Relaxed surfaces of Sc2Pt3Si5 (Ibam)

Miller indices refer to the conventional cell with roughly a = 9.7 Å, b = 11.2 Å, c = 5.8 Å. A slab's termination, or an adsorbate's site, needn't be the most stable one. Unless it was free, the lattice is the bulk crystal's, which may come from another functional.

A (121) slab (18 Pt, 12 Sc and 30 Si atoms), relaxed in r2SCAN:
60
Lattice="7.9785 0 0 3.9273 10.8874 0 0 0 25.9834" pbc="T T F"
Sc 8.273 6.739 7.889
Sc 5.236 4.054 7.953
Si 8.104 3.881 8.139
Si 3.226 6.549 8.178
Si 5.084 1.116 8.371
Si 5.553 6.847 8.479
Pt 6.269 9.044 8.68
Pt 2.344 4.465 8.784
Si 8.541 9.677 8.783
Pt 7.271 1.802 8.963
Si 0.916 0.165 9.302
Si 3.566 2.668 9.593
Pt 10.035 8.093 9.681
Pt 6.789 5.367 9.954
Si 4.306 8.733 10.011
Pt 3.234 0.344 10.175
Si 9.147 5.892 10.314
Si 5.986 3.14 10.412
Sc 4.127 5.691 11.03
Sc 9.031 2.922 11.056
Sc 10.361 10.784 11.088
Sc 7.32 8.098 11.267
Si 5.324 10.635 11.752
Pt 4.228 2.377 11.988
Si 10.252 7.871 12.066
Si 7.16 5.155 12.279
Pt 4.607 8.432 12.394
Si 3.854 0.01 12.485
Si 6.574 2.708 12.724
Pt 9.457 5.662 12.676
Pt 8.224 1.177 13.307
Si 3.129 4.131 13.26
Si 5.849 6.829 13.499
Pt 9.023 9.294 13.589
Si 2.543 1.684 13.704
Si 11.356 9.856 13.917
Pt 5.475 4.462 13.995
Si 8.307 7.091 14.232
Sc 6.31 9.628 14.717
Sc 8.651 3.917 14.928
Sc 3.269 6.943 14.896
Sc 5.576 1.148 14.954
Si 3.717 3.699 15.571
Si 0.556 0.947 15.669
Pt 6.469 6.495 15.808
Pt 2.914 1.472 16.029
Si 9.324 8.994 15.973
Pt 3.595 9.634 16.302
Si 6.137 4.171 16.391
Si 8.787 6.674 16.681
Pt 2.432 5.037 17.02
Pt 7.359 2.374 17.199
Si 5.09 8.049 17.201
Pt 7.362 8.683 17.303
Si 8.077 10.88 17.504
Si 4.619 5.723 17.612
Si 6.477 0.29 17.806
Si 1.599 2.959 17.845
Sc 4.467 2.785 18.03
Sc 1.43 0.1 18.095

A (021) slab (36 Pt, 24 Sc and 60 Si atoms), relaxed in r2SCAN:
120
Lattice="9.9898 0 0 0 16.1333 0 0 0 25.2752" pbc="T T F"
Si 8.382 0.713 7.289
Si 6.602 8.779 7.289
Si 4.935 2.655 7.43
Si 5.073 6.897 7.435
Si 0.06 10.722 7.43
Si 9.912 14.964 7.435
Si 0.097 6.463 7.535
Si 4.898 14.529 7.535
Si 8.438 4.638 7.596
Si 6.547 12.705 7.596
Pt 6.067 0.514 7.748
Pt 6.082 4.75 7.663
Pt 8.918 8.58 7.748
Pt 8.903 12.817 7.663
Pt 9.689 2.615 7.807
Pt 5.295 10.682 7.807
Sc 2.908 0.622 7.929
Sc 2.739 4.87 7.901
Sc 2.087 8.689 7.929
Sc 2.256 12.937 7.901
Si 9.858 0.805 9.351
Si 1.484 2.834 9.409
Si 5.127 8.872 9.351
Si 3.511 10.901 9.409
Sc 7.38 6.843 9.488
Sc 7.605 14.91 9.488
Sc 7.216 2.711 9.555
Pt 0.001 4.782 9.59
Pt 3.773 6.935 9.588
Sc 7.768 10.778 9.555
Pt 4.994 12.849 9.59
Pt 1.222 15.002 9.588
Si 4.969 4.819 9.709
Si 0.026 12.886 9.709
Si 4.978 0.653 9.803
Pt 3.785 2.728 9.776
Si 1.458 6.701 9.751
Si 0.017 8.72 9.803
Pt 1.21 10.795 9.776
Si 3.537 14.768 9.751
Si 0.052 3.046 11.413
Si 4.943 11.113 11.413
Pt 8.801 1.004 11.508
Si 8.499 5.032 11.485
Pt 6.184 9.07 11.508
Si 6.486 13.098 11.485
Sc 2.26 0.978 11.597
Sc 2.734 9.045 11.597
Si 6.506 0.816 11.696
Pt 0.004 6.96 11.676
Si 4.997 6.981 11.652
Si 8.479 8.883 11.696
Pt 4.991 15.027 11.676
Si 9.987 15.048 11.652
Si 4.984 2.853 11.816
Pt 6.207 4.899 11.758
Sc 2.758 4.965 11.765
Si 0.011 10.919 11.816
Sc 2.237 13.032 11.765
Pt 8.778 12.965 11.758
Sc 7.753 3.102 13.51
Pt 1.212 3.168 13.518
Si 9.979 5.214 13.459
Pt 3.783 11.235 13.518
Sc 7.232 11.168 13.51
Si 5.006 13.281 13.459
Si 0.002 1.086 13.624
Pt 4.999 1.106 13.599
Si 1.511 7.251 13.579
Si 4.993 9.152 13.624
Pt 9.986 9.173 13.599
Si 3.484 15.317 13.579
Sc 7.255 7.088 13.678
Sc 7.729 15.155 13.678
Si 3.504 3.035 13.79
Pt 3.806 7.063 13.767
Si 1.491 11.102 13.79
Pt 1.189 15.13 13.767
Si 5.047 5.021 13.862
Si 9.938 13.088 13.862
Si 6.453 1.365 15.524
Pt 8.78 5.338 15.499
Si 9.973 7.414 15.472
Si 8.532 9.432 15.524
Pt 6.205 13.405 15.499
Si 5.012 15.48 15.472
Si 9.964 3.248 15.566
Si 5.021 11.314 15.566
Pt 8.768 1.132 15.687
Pt 4.996 3.285 15.685
Sc 2.221 5.355 15.72
Pt 6.217 9.198 15.687
Pt 9.988 11.351 15.685
Sc 2.774 13.422 15.72
Sc 2.385 1.223 15.787
Sc 2.61 9.29 15.787
Si 6.479 5.233 15.866
Si 4.863 7.261 15.924
Si 8.506 13.299 15.866
Si 0.132 15.328 15.924
Sc 7.903 7.444 17.346
Sc 7.082 15.511 17.346
Sc 7.734 3.197 17.374
Sc 7.251 11.263 17.374
Pt 4.694 5.452 17.468
Pt 1.072 7.553 17.528
Pt 0.3 13.518 17.468
Pt 3.923 15.62 17.528
Pt 1.087 3.316 17.612
Pt 3.908 11.383 17.612
Si 5.092 1.604 17.74
Si 3.443 3.429 17.68
Si 9.893 9.671 17.74
Si 1.552 11.495 17.68
Si 0.078 1.17 17.84
Si 9.93 5.412 17.845
Si 4.917 9.236 17.84
Si 5.055 13.478 17.845
Si 3.387 7.354 17.986
Si 1.607 15.421 17.986
